Relaxed crystal structures

NaClO2 (C2/c), relaxed in r2SCAN+rVV10:
{"group": "C2/c", "cell": {"a": 6.483, "b": 6.282, "c": 6.387, "beta": 119.16}, "sites": [["Na", "4e", 0, 0.1262, 0.25], ["Cl", "4e", 0, 0.6426, 0.25], ["O", "8f", 0.1361, 0.2103, 0.6585]]}

Ba(ClO2)2 (C2/m), relaxed in r2SCAN+rVV10:
{"group": "C2/m", "cell": {"a": 6.28, "b": 6.793, "c": 6.081, "beta": 116.73}, "sites": [["Ba", "2a", 0, 0, 0], ["Cl", "4i", 0.679, 0, 0.3433], ["O", "8j", 0.7614, 0.1848, 0.2472]]}

NbO2(ClO2) (C2), relaxed in r2SCAN+rVV10:
{"group": "C2", "cell": {"a": 5.5, "b": 5.551, "c": 6.167, "beta": 105.44}, "sites": [["Nb", "2a", 0, 0.965, 0], ["Cl", "2b", 0, 0.1723, 0.5], ["O", "4c", 0.2393, 0.2524, -0.0314], ["O", "4c", 0.1244, 1.0044, 0.3531]]}

NbO2(ClO2) (P1), relaxed in r2SCAN+rVV10:
{"group": "P1", "cell": {"a": 3.822, "b": 3.858, "c": 6.24, "alpha": 93.71, "beta": 104.9, "gamma": 90.08}, "sites": [["Nb", "1a", 0.035, 0.965, 0], ["Cl", "1a", 1.0452, 0.2325, 0.5152], ["O", "1a", 1.0365, 0.4902, 0.9584], ["O", "1a", 0.5738, 0.0071, 0.043], ["O", "1a", 0.2374, 0.0345, 0.3501], ["O", "1a", 0.923, 0.9443, 0.6518]]}

NbO2(ClO2) (P21), relaxed in r2SCAN+rVV10:
{"group": "P2_1", "cell": {"a": 3.806, "b": 7.511, "c": 6.265, "beta": 106.39}, "sites": [["Nb", "2a", 0.072, 0, 0.0546], ["Cl", "2a", 0.0413, 0.1271, 0.5607], ["O", "2a", 0.0266, 0.7541, 0.0465], ["O", "2a", 0.0349, 0.4651, 0.2926], ["O", "2a", 0.2536, 0.0452, 0.4024], ["O", "2a", 0.4223, 0.5191, 0.8942]]}

NbO2(ClO2) (P21), relaxed in PBEsol:
{"group": "P2_1", "cell": {"a": 3.805, "b": 7.624, "c": 6.266, "beta": 104.1}, "sites": [["Nb", "2a", 0.0193, 0, 0.0489], ["Cl", "2a", -0.0039, 0.1275, 0.5526], ["O", "2a", 0.0182, 0.7586, 0.0454], ["O", "2a", 0.0725, 0.4701, 0.2938], ["O", "2a", 0.2103, 0.0465, 0.39], ["O", "2a", 0.4513, 0.5238, 0.9061]]}

TaO2(ClO2) (P21), relaxed in r2SCAN+rVV10:
{"group": "P2_1", "cell": {"a": 3.803, "b": 7.533, "c": 6.23, "beta": 105.74}, "sites": [["Ta", "2a", 0.0494, 0, 0.0521], ["Cl", "2a", 0.0265, 0.1228, 0.5584], ["O", "2a", 0.0207, 0.7484, 0.0425], ["O", "2a", 0.0515, 0.4613, 0.2936], ["O", "2a", 0.2381, 0.0386, 0.3982], ["O", "2a", 0.4324, 0.5102, 0.8973]]}

Be2(BO3)(ClO2) (C2), relaxed in r2SCAN+rVV10:
{"group": "C2", "cell": {"a": 7.691, "b": 4.43, "c": 6.627, "beta": 120.33}, "sites": [["B", "2a", 0, 0, 0], ["O", "2a", 0, 0.3091, 0], ["O", "4c", 0.1504, 0.8462, -0.0094], ["Be", "4c", 0.7035, 0.0021, 0.0894], ["O", "4c", 0.8067, 0.0122, 0.3766], ["Cl", "2b", 0, 0.2205, 0.5]]}

VO2(ClO2) (P21), relaxed in r2SCAN+rVV10:
{"group": "P2_1", "cell": {"a": 4.015, "b": 7.103, "c": 5.795, "beta": 106.78}, "sites": [["V", "2a", 0.1046, 0, 0.0161], ["Cl", "2a", -0.0417, 0.1503, 0.5009], ["O", "2a", 0.0265, 0.7682, 0.0323], ["O", "2a", 0.1275, 0.489, 0.3361], ["O", "2a", 0.2062, 0.0638, 0.3632], ["O", "2a", 0.4952, 0.5133, 0.98]]}

Ca(ClO2)2 (C2/m), relaxed in r2SCAN+rVV10:
{"group": "C2/m", "cell": {"a": 5.888, "b": 6.045, "c": 6.11, "beta": 115.83}, "sites": [["Ca", "2a", 0, 0, 0], ["Cl", "4i", 0.6803, 0, 0.325], ["O", "8j", 0.7748, 0.2051, 0.2282]]}

NbO2(ClO2) (P21), relaxed in r2SCAN+rVV10:
{"group": "P2_1", "cell": {"a": 3.926, "b": 7.356, "c": 6.258, "beta": 106.83}, "sites": [["Nb", "2a", 0.0542, 0.014, -0.0361], ["Cl", "2a", 0.4085, 0.2396, 0.4139], ["O", "2a", 0.973, 0.2643, 0.9201], ["O", "2a", 0.4943, 0.0049, -0.0674], ["O", "2a", 0.1975, 0.06, 0.3132], ["O", "2a", 0.1375, 0.4032, 0.3614]]}

NbO2(ClO2) (P21/m), relaxed in r2SCAN+rVV10:
{"group": "P2_1/m", "cell": {"a": 3.767, "b": 5.553, "c": 8.501, "beta": 102.39}, "sites": [["Nb", "2e", 0.096, 0.25, 0.1568], ["Cl", "2e", 0.0611, 0.25, 0.6529], ["O", "2a", 0, 0, 0], ["O", "2e", 0.6048, 0.25, 0.2024], ["O", "4f", 0.1896, 0.5257, 0.3386]]}
